Relaxed structures: amorphous Hf73Nb18Al9 oxide

A learned potential made each cell by melting and quenching, and DFT then relaxed it at 0 K.

A cell of the glass, with its volume free (Al2Hf24Nb6O66), relaxed in r2SCAN+rVV10:
98
Lattice="10.6737 0 0 0 10.6737 0 0 0 10.6737" pbc="T T T"
O 6.569 0.569 0.24
O 4.821 2.574 0.216
O 1.03 2.744 0.427
O 9.116 4.599 0.455
Hf 3.325 9.488 0.556
O 9.408 1.483 0.714
O 5.461 8.813 0.736
O 2.822 0.826 0.877
Hf 3.208 5.699 1.038
Hf 6.256 6.975 1.012
O 10.323 7.698 0.992
O 5.297 5.263 1.167
O 1.236 5.76 1.173
O 1.093 9.702 1.234
Hf 0.615 1.015 1.572
O 2.942 7.685 1.583
Hf 8.045 0.206 1.712
O 7.272 3.028 1.746
Hf 5.362 3.365 2.043
O 7.953 6.522 2.01
O 3.278 4.113 2.377
Hf 8.363 4.522 2.402
Hf 1.073 7.785 2.484
O 10.075 3.855 2.916
O 6.661 0.645 3.002
O 9.685 0.656 2.966
O 5.846 7.409 2.988
O 8.407 9.196 2.981
O 1.429 1.764 3.148
O 4.475 2.086 3.247
O 3.921 9.674 3.407
O 6.09 4.493 3.692
O 0.636 9.365 3.718
O 0.495 6.431 3.915
Hf 7.709 7.524 3.924
Hf 2.707 2.872 4.021
O 2.562 7.8 4.133
Hf 5.106 0.379 4.162
Al 10.605 4.768 4.281
O 8.607 5.612 4.331
Hf 4.621 7.921 4.484
Nb 9.614 10.171 4.498
O 1.606 4.395 4.933
O 6.264 9.217 4.879
O 3.13 0.971 5.03
Hf 2.111 9.774 5.11
O 3.993 6.027 5.186
O 9.145 8.342 5.253
Nb 5.496 4.727 5.435
O 8.343 0.331 5.609
O 4.202 3.327 5.638
Hf 1.982 6.465 5.579
O 6.403 6.738 5.588
O 9.878 3.908 5.748
O 0.31 0.101 5.775
Al 8.477 4.897 5.969
O 3.794 8.951 6.047
O 5.349 0.699 6.219
O 7.011 4.024 6.23
O 1.165 8.293 6.251
O 1.586 2.194 6.619
Hf 6.912 10.107 6.623
O 0.416 5.967 6.774
Hf 3.64 1.767 6.937
Hf 10.041 7.767 7.112
Hf 0.632 3.909 7.205
O 8.57 6.125 7.219
O 2.481 10.574 7.358
O 2.608 4.418 7.526
O 2.955 6.975 7.611
O 8.026 8.647 7.621
O 5.391 5.436 7.729
Hf 6.831 6.968 7.749
Nb 0.68 0.678 7.845
O 5.594 8.648 7.905
O 10.414 9.67 8.029
O 10.208 2.254 8.097
Hf 3.489 8.933 8.103
O 5.052 2.466 8.26
O 6.875 0.397 8.451
Nb 3.709 5.532 8.542
O 2.536 1.868 8.839
O 0.143 4.507 9.147
O 10.325 7.389 9.126
O 7.768 2.976 9.414
Nb 6.286 1.921 9.533
O 4.408 10.09 9.562
O 2.141 8.858 9.7
O 0.499 0.493 9.771
O 6.973 7.273 9.79
Hf 6.571 9.444 9.765
Hf 9.727 2.908 10.021
O 4.044 6.72 10.034
O 3.036 4.404 10.128
Hf 10.544 9.177 10.16
Nb 2.831 2.443 10.512
Hf 10.436 5.972 10.563
O 8.525 9.579 10.661

A cell of the glass, with its volume free (Al4Hf24Nb6O69), relaxed in r2SCAN+rVV10:
103
Lattice="10.743 0 0 0 10.743 0 0 0 10.743" pbc="T T T"
Hf 0.066 4.977 0.135
O 9.375 8.817 0.05
Hf 3.629 5.285 0.194
O 5.586 5.89 0.172
O 9.147 1.049 0.366
Hf 5.481 9.688 0.351
O 0.8 7.152 0.542
Hf 5.001 2.317 0.725
O 9.695 3.484 0.947
O 6.864 3.086 1.027
O 8.96 6.204 0.993
O 0.942 1.735 1.112
Hf 2.774 8.118 1.369
O 7.03 8.783 1.413
O 4.562 0.454 1.569
O 3.707 3.731 1.641
Nb 8.742 7.856 1.604
O 1.541 9.729 1.573
Al 9.936 1.75 1.881
O 1.018 4.825 1.853
O 4.649 8.632 1.935
O 3.36 6.254 2.032
Hf 1.819 3.133 2.308
O 6.018 5.016 2.584
O 8.486 2.388 2.927
O 10.342 0.276 3.007
O 5.337 2.366 2.98
O 10.167 7.897 3.038
Nb 6.917 3.475 3.109
O 2.21 1.168 3.408
O 0.104 2.721 3.371
Hf 4.216 5.154 3.434
Hf 5.994 8.492 3.42
Hf 0.715 9.401 3.434
Hf 4.119 0.761 3.497
O 7.802 7.511 3.482
O 2.423 8.269 3.506
O 6.979 10.388 3.576
O 2.769 3.756 4.038
O 8.336 4.87 4.05
Al 0.544 1.247 4.396
O 5.154 6.933 4.436
O 4.606 9.833 4.505
Hf 9.379 6.578 4.572
Hf 9.433 3.334 4.772
O 7.094 2.533 4.976
O 0.047 5.098 4.976
Nb 7.753 0.355 5.076
O 5.376 4.386 5.051
O 9.406 1.268 5.189
O 2.92 5.967 5.246
Al 2.49 7.678 5.172
O 1.03 10.48 5.202
O 4.094 1.578 5.355
O 0.757 8.03 5.531
O 0.697 2.49 5.749
Hf 1.775 4.296 5.72
O 8.154 9.48 5.938
O 6.247 0.605 6.283
Nb 5.379 2.788 6.26
Hf 4.847 5.984 6.331
O 8.816 6.889 6.427
O 3.664 8.199 6.451
Hf 4.129 10.5 6.485
O 9.215 3.776 6.752
O 3.889 4.063 6.946
Hf 0.741 9.573 7.036
O 6.574 5.611 7.256
Al 8.274 8.453 7.461
O 10.347 0.444 7.621
O 1.43 3.888 7.632
O 2.523 10.202 7.634
O 6.467 2.823 7.714
O 4.349 1.583 7.772
Hf 10.625 2.472 7.768
Hf 8.7 5.325 7.972
O 9.888 8.749 8.103
O 5.1 9.854 8.064
O 4.433 6.468 8.287
Hf 6.423 0.806 8.36
O 1.603 7.95 8.365
O 7.678 9.9 8.525
O 7.779 7.244 8.723
Hf 3.664 8.391 8.704
O 8.399 1.622 8.765
Hf 2.994 2.98 8.775
O 1.304 1.764 9.071
O 10.201 6.256 9.149
O 9.893 3.815 9.212
Nb 6.181 6.321 9.253
Hf 9.351 10.599 9.42
O 7.521 4.741 9.492
Nb 0.236 7.9 9.676
O 0.598 9.937 9.715
O 5.551 8.185 9.781
O 4.565 3.764 9.864
O 1.955 4.419 10.119
O 6.084 0.813 10.334
O 3.385 1.686 10.388
Hf 8.329 2.948 10.358
O 3.142 7.149 10.353
O 3.42 9.619 10.466
Hf 1.879 0.417 10.674

A cell of the glass, with its volume free (Al2Hf24Nb6O66), relaxed in r2SCAN+rVV10:
98
Lattice="10.6061 0 0 0 10.6061 0 0 0 10.6061" pbc="T T T"
O 3.955 6.383 0.05
Hf 0.22 0.77 0.072
Hf 6.021 2 0.16
O 7.515 3.475 0.165
O 6.889 9.483 0.205
O 1.359 6.365 0.341
O 9.534 7.163 0.333
O 4.92 3.647 0.46
Hf 0.561 4.48 0.7
O 9.774 9.783 0.941
O 7.746 1.195 1.006
O 10.542 2.442 1.241
Hf 0.536 8.038 1.198
O 2.538 3.596 1.393
O 1.692 0.512 1.596
O 9.304 4.659 1.65
Hf 3.488 9.991 1.621
Nb 7.962 9.992 1.637
O 4.901 0.947 1.67
O 6.384 5.607 1.674
Hf 8.263 6.364 1.715
Hf 8.575 2.838 2.109
O 2.308 8.292 2.278
O 7.729 8.231 2.494
O 6.568 3.037 2.647
O 4.074 5.546 2.695
O 4.767 8.988 2.717
O 0.916 4.916 2.767
O 9.427 0.816 2.917
O 10.125 7.155 2.879
Nb 2.689 4.313 3.141
O 7.099 0.103 3.274
Hf 0.786 1.19 3.383
Hf 5.541 1.48 3.535
Hf 5.898 4.857 3.511
Hf 3.811 7.489 3.555
O 7.857 5.69 3.759
O 4.383 3.377 4.016
O 1.905 2.716 4.12
O 8.736 3.017 4.127
O 1.615 10.299 4.234
O 5.59 6.796 4.296
O 2.349 6.062 4.36
Nb 0.462 6.389 4.361
O 4.04 0.809 4.547
Hf 7.366 7.79 4.504
Nb 8.541 0.722 4.776
O 8.816 9.429 4.779
O 10.334 1.251 5.256
O 6.796 1.451 5.258
O 10.508 5.004 5.419
O 0.607 7.915 5.422
O 3.536 8.382 5.353
O 6.459 4.37 5.608
Hf 3.174 2.153 5.729
Hf 8.564 4.525 5.676
O 8.639 6.978 5.762
O 6.483 8.841 5.999
Hf 1.877 9.405 5.997
O 3.253 4.186 6.383
O 2.644 0.561 6.834
O 4.941 2.34 6.842
Hf 9.246 8.718 6.812
O 8.417 0.233 6.864
O 8.884 2.83 6.94
O 4.84 6.184 6.861
O 1.229 2.834 7.041
Hf 4.854 8.222 6.971
Nb 5.189 4.402 7.076
O 0.226 10.002 7.083
Hf 6.426 0.874 7.189
Hf 10.444 1.384 7.398
O 8.44 5.172 7.663
O 5.07 10.223 7.832
O 10.379 7.498 7.924
O 2.904 8.733 7.863
Nb 2.071 4.355 7.95
O 1.988 6.152 8.217
O 8.032 8.333 8.414
O 6.285 4.429 8.62
Hf 3.229 0.045 8.8
O 3.817 4.159 8.777
O 6.834 1.78 8.888
Hf 8.347 3.444 8.889
O 5.262 7.688 8.879
Hf 9.152 6.541 9.002
O 1.371 0.829 9.095
O 9.608 1.735 9.27
Hf 2.701 7.517 9.627
Al 6.741 8.232 9.587
O 1.674 3.573 9.721
O 9.88 4.65 9.664
O 4.011 1.609 9.846
O 1.317 8.938 10.239
Al 3.349 3.22 10.341
O 7.29 6.645 10.263
Hf 5.601 5.43 10.393
O 3.76 9.412 10.379

A cell of the glass, with its volume free (Al4Hf24Nb6O69), relaxed in r2SCAN+rVV10:
103
Lattice="10.6554 0 0 0 10.6554 0 0 0 10.6554" pbc="T T T"
O 9.901 9.456 0.029
O 1.681 0.348 0.272
O 9.756 2.54 0.276
O 3.158 8.373 0.25
O 2.535 2.873 0.396
O 2.713 5.895 0.433
O 5.954 8.565 0.445
Hf 5.553 4.065 0.516
O 6.41 5.898 0.508
O 0.838 7.711 0.574
Hf 9.384 0.595 0.919
O 7.416 10.464 0.977
O 4.068 0.351 1.165
O 0.717 4.242 1.2
Nb 5.875 0.822 1.413
Al 2.497 4.451 1.442
Nb 9.822 8.069 1.576
O 6.329 2.68 1.794
Nb 2.458 7.515 1.903
O 4.193 4.345 1.996
Hf 6.296 7.387 2.059
O 0.305 1.396 2.192
Hf 2.185 0.593 2.264
O 9.662 9.748 2.449
O 8.59 1.607 2.542
Hf 10.005 3.359 2.455
O 4.322 7.12 2.525
O 8.16 4.194 2.633
O 8.394 7.163 2.551
O 2.666 9.261 2.748
O 2.312 5.757 2.873
O 0.552 7.5 2.86
O 3.126 1.965 3.266
O 5.898 0.95 3.404
O 6.459 9.037 3.391
O 6.289 5.873 3.53
O 10.241 5.07 3.61
Hf 7.074 2.784 3.715
Hf 4.307 5.327 3.857
Hf 9.93 0.557 4.011
O 1.201 0.016 4.084
Hf 8.328 5.733 4.124
O 10.227 2.58 4.331
O 5.239 3.502 4.328
Hf 0.988 6.132 4.525
Al 2.422 9.585 4.683
Nb 6.837 10.288 4.718
O 8.046 1.302 4.899
O 2.449 4.548 4.873
O 2.164 7.843 4.9
Hf 4.029 1.935 4.992
O 8.718 9.557 4.952
O 7.975 4.02 5.187
O 9.842 7.054 5.231
O 3.902 10.469 5.177
O 4.248 6.449 5.693
O 7.329 6.884 5.71
O 5.812 1.115 5.893
O 10.229 0.818 6.139
O 2.22 1.986 6.078
Hf 9.24 2.716 6.175
O 6.529 9.225 6.271
Nb 8.658 8.112 6.364
O 10.603 4.19 6.509
O 1.901 9.721 6.559
O 4.15 3.69 6.682
Hf 2.169 3.938 6.719
O 1.383 6.084 6.662
Hf 5.703 6.908 6.947
Hf 2.621 7.718 6.882
Hf 4.995 10.508 7.238
Nb 1.052 0.736 7.279
O 4.415 8.562 7.333
O 7.564 2.618 7.474
O 6.458 5.259 7.776
Al 10.516 5.46 7.79
O 9.166 6.619 7.753
O 8.734 9.167 7.881
Hf 5.608 3.39 8
O 4.538 1.58 8.115
O 10.256 2.31 8.162
O 3.977 6.636 8.567
O 0.437 10.328 8.589
O 1.955 2.056 8.658
O 1.626 7.625 8.693
O 1.503 4.819 8.75
O 6.653 7.582 8.76
O 6.018 10.03 8.932
O 3.352 10.1 9.062
Hf 8.549 2.559 9.211
O 9.597 4.629 9.212
Hf 7.792 5.9 9.41
Al 2.507 6.183 9.414
O 4.45 3.953 9.516
Hf 4.695 8.482 9.562
O 8.453 0.656 9.67
Hf 7.782 9.263 9.69
O 7.145 3.89 9.806
Hf 3.514 1.374 9.92
Hf 0.791 3.259 9.955
Hf 1.379 9.255 9.974
O 5.507 1.819 10.445
O 8.584 7.435 10.612

A cell of the glass, with its volume free (Al3Hf24Nb5O65), relaxed in r2SCAN+rVV10:
97
Lattice="10.5725 0 0 0 10.5725 0 0 0 10.5725" pbc="T T T"
O 3.102 2.866 0.042
O 5.531 5.232 0.005
O 6.052 2.726 0.07
Hf 2.241 9.337 0.183
Hf 4.059 6.572 0.412
Hf 7.308 6.655 0.378
O 3.981 0.547 0.456
O 10.317 3.571 0.465
Hf 1.769 4.322 0.493
O 6.78 10.415 0.472
O 0.432 8.54 0.608
O 7.806 4.591 0.908
O 5.675 7.663 1.014
O 8.902 6.664 1.616
O 2.899 7.919 1.55
Hf 10.567 1.479 1.695
O 9.189 10.507 1.687
O 1.615 0.033 1.774
O 3.148 5.423 1.774
O 0.7 5.633 1.788
Nb 3.194 1.657 1.98
Hf 6.225 3.806 1.979
O 1.672 2.752 2.098
Hf 9.545 8.496 2.073
Hf 9.477 4.802 2.151
O 6.941 1.858 2.291
Nb 7.208 0.058 2.4
O 7.495 8.654 2.363
O 4.486 2.815 2.504
Al 1.956 6.691 2.552
O 9.444 2.855 2.668
O 6.109 5.832 2.79
Hf 5.744 7.913 3.085
O 5.514 10.034 3.174
O 0.885 8.181 3.253
O 3.114 0.576 3.619
O 0.045 0.959 3.737
O 7.346 3.757 3.743
O 9.24 8.224 4.045
O 9.302 5.588 4.113
Hf 1.269 10.087 4.059
O 8.129 0.188 4.196
O 1.884 6.186 4.283
O 4.109 8.151 4.396
Hf 8.798 2.154 4.452
Hf 7.128 5.527 4.699
O 6.857 7.564 4.757
O 2.523 3.25 5.035
Hf 10.57 7.001 5.021
Hf 4.322 10.258 5.041
O 4.934 5.194 5.215
O 5.019 1.617 5.457
O 10.162 2.902 5.541
Hf 3.437 6.529 5.546
Hf 8.193 9.107 5.553
O 10.489 9.517 5.695
O 6.245 9.901 5.751
O 2.386 10.024 5.777
O 7.553 2.185 6.106
Hf 4.218 3.401 6.055
Hf 1.21 3.418 6.488
O 7.396 4.991 6.533
O 9.043 7.386 6.498
O 1.523 7.49 6.53
O 0.13 5.261 6.716
Nb 6.407 1.027 6.874
O 2.804 5.086 6.91
O 4.258 7.479 7.176
O 4.442 10.404 7.236
O 8.054 10.446 7.22
O 2.965 2.489 7.385
Hf 1.11 9.397 7.365
Hf 8.847 5.708 7.632
O 5.571 3.14 7.722
O 0.473 1.822 7.851
Hf 1.488 6.09 8.191
Nb 4.825 8.862 8.217
O 8.603 3.746 8.624
O 6.584 8.594 8.6
O 9.967 9.432 8.575
O 6.226 0.718 8.811
O 1.15 3.928 8.944
O 2.289 10.369 8.854
O 1.468 8.041 8.982
Hf 2.33 1.791 9.077
O 7.385 5.972 9.056
O 10.183 6.35 9.112
Hf 6.573 4.018 9.183
Hf 8.03 10.005 9.245
Nb 9.981 2.588 9.292
Al 10.253 8.036 9.661
O 8.778 1.291 9.774
O 2.639 5.767 9.817
O 3.933 8.428 9.834
O 0.757 1.407 10.352
O 8.551 8.29 10.358
Al 5.642 1.037 10.453

A cell of the glass, with its volume free (Al3Hf24Nb7O70), relaxed in r2SCAN+rVV10:
104
Lattice="10.8901 0 0 0 10.8901 0 0 0 10.8901" pbc="T T T"
O 1.57 5.818 0.188
O 10.365 1.131 0.39
Nb 9.938 8.929 0.443
O 4.823 0.916 0.512
O 5.78 7.185 0.516
O 8.351 7.757 0.481
Hf 8.22 3.878 0.65
O 3.298 8.431 0.629
O 8.369 10.415 0.702
O 6.128 3.916 0.847
O 4.044 5.383 0.983
O 0.86 3.706 1.323
Hf 10.802 5.68 1.431
O 2.084 0.253 1.451
O 3.204 3.037 1.756
O 5.936 9.447 1.753
Hf 1.728 9.025 1.948
O 8.601 2.633 2.096
O 10.838 7.653 2.128
O 10.38 9.934 2.068
O 8.932 5.14 2.191
Hf 4.553 7.887 2.207
Hf 9.332 0.835 2.322
Hf 3.975 0.722 2.363
Hf 4.848 4.288 2.613
O 5.288 2.256 2.811
O 2.607 7.297 2.766
O 3.5 9.671 2.912
O 7.484 0.516 3.125
Nb 1.666 3.322 3.051
O 0.256 1.861 3.174
O 5.5 6.252 3.158
O 0.638 5.07 3.285
Al 6.555 9.889 3.404
O 6.679 4.029 3.591
O 3.174 4.626 3.737
O 7.864 8.624 3.739
O 2.623 1.558 3.761
Al 8.39 4.517 3.779
O 1.035 9.627 3.868
Hf 9.89 8.794 4.036
O 5.404 8.589 4.136
O 5.272 0.169 4.151
Nb 6.635 2.078 4.194
O 9.815 0.139 4.316
Hf 1.965 6.271 4.335
Nb 1.075 0.499 4.423
Hf 6.665 7 4.645
O 8.587 2.977 4.702
O 8.305 5.954 4.757
O 0.279 7.352 4.772
O 1.369 3.444 5.127
O 3.228 7.462 5.41
O 5.409 2.688 5.489
Hf 4.275 9.694 5.547
O 7.416 0.972 5.691
O 2.497 10.651 5.659
Hf 9.346 1.68 6.036
O 9.499 8.752 6.009
O 0.332 0.895 6.149
O 5.704 6.724 6.408
O 1.451 5.828 6.463
O 6.254 9.478 6.576
Hf 0.03 7.668 6.769
O 4.581 0.483 6.881
O 3.611 4.475 6.935
O 10.369 3.261 7.025
Nb 1.23 3.807 6.968
Hf 4.303 2.603 7.106
Hf 3.379 6.458 7.161
O 2.321 2.194 7.408
Hf 6.591 0.418 7.458
O 3.874 8.626 7.503
O 1.058 9.155 7.478
Hf 1.656 0.134 7.552
O 8.585 1.176 7.816
Hf 5.851 8.072 7.923
O 10.248 6.403 8.224
O 5.795 2.136 8.381
O 2.132 7.122 8.739
O 0.178 0.661 8.91
O 1.455 4.497 8.903
O 4.732 6.416 8.894
O 7.456 7.84 9.013
O 7.074 10.64 9.334
O 2.641 10.701 9.314
Al 0.836 6.124 9.448
Hf 3.082 8.771 9.566
O 9.575 9.5 9.59
Hf 9.026 0.587 9.7
Hf 8.813 6.53 9.673
O 5.107 9.023 9.653
O 4.38 3.815 9.863
O 7.245 5.204 9.963
O 2.129 2.183 10.273
O 7.784 2.209 10.411
Hf 5.722 2.285 10.405
Nb 5.406 5.592 10.468
O 10.568 7.15 10.538
Nb 1.249 0.667 10.629
O 9.727 4.846 10.631
Hf 6.813 9.128 10.828
Hf 2.516 4.062 10.869
O 1.001 9.359 10.87
